Relaxed point defects in Ga3AlN4 (Pm)

Each is one defect in a periodic cell, named by the atoms that it adds and removes. Nearby atoms may have rearranged, and its site needn't be the most stable one. Unless it was free, the lattice is the bulk crystal's, which may come from another functional.

Os in place of one Ga atom (Al8Ga23N32Os, charge -3, atomic moments summing to 1.6 μB), relaxed in HSE06:
64
Lattice="-5.1353 6.3268 -5.4771 -5.1353 -6.3268 -5.4771 -5.1427 6.3268 5.4768" pbc="T T T"
Ga -10.29 1.551 -8.302
N -8.327 -1.61 -8.234
N -8.327 1.61 -8.232
Ga -7.721 0 -7.337
N -10.897 3.156 -7.307
Ga -7.715 3.187 -7.304
N -8.303 0 -5.46
Ga -5.143 0 -5.482
Ga -10.279 3.138 -5.477
N -8.33 3.167 -5.465
N -12.847 6.329 -5.36
N -8.431 6.327 -5.438
Al -7.693 -1.604 -4.615
N -5.805 -1.594 -4.62
N -10.952 1.571 -4.569
Al -7.694 1.604 -4.615
N -5.806 1.594 -4.62
Al -12.86 4.704 -4.555
Al -7.759 4.768 -4.579
N -5.931 -4.696 -4.533
N -10.925 4.666 -4.531
N -5.932 4.696 -4.534
N -8.32 -1.632 -2.862
N -8.321 1.631 -2.863
Ga -5.172 -1.589 -2.782
N -3.223 -1.588 -2.798
Ga -5.172 1.588 -2.782
N -3.222 1.588 -2.798
N -8.342 4.756 -2.762
Ga -5.155 4.777 -2.826
N -8.342 7.896 -2.762
Ga -10.278 1.54 -2.69
Ga -10.279 4.725 -2.74
Ga -10.279 7.928 -2.74
N -5.79 0 -1.899
Ga -7.832 0 -1.847
Ga -2.633 0 -1.799
Ga -2.579 3.14 -1.827
N -10.911 3.156 -1.825
Ga -7.707 3.162 -1.839
N -5.762 3.171 -1.83
N -10.91 6.327 -1.841
Ga -7.705 6.326 -1.825
N -5.759 6.327 -1.815
N -10.911 9.498 -1.825
Ga -7.707 9.49 -1.839
Os -9.709 0.002 -0.1
Ga -5.339 0 0.001
Ga -10.272 3.05 0
N -8.299 3.212 0.031
Ga -5.143 3.19 0
N -3.195 3.16 0.011
N -8.317 6.327 0.037
Ga -5.139 6.327 0.015
N -8.3 9.443 0.031
Ga -10.273 9.604 0
Al -7.724 1.626 0.924
Al -2.624 1.56 0.899
N -5.789 1.662 0.946
Al -7.708 4.762 0.914
N -5.817 4.756 0.908
Al -7.708 7.892 0.914
Ga -5.142 4.787 2.787
N -5.901 6.327 3.568
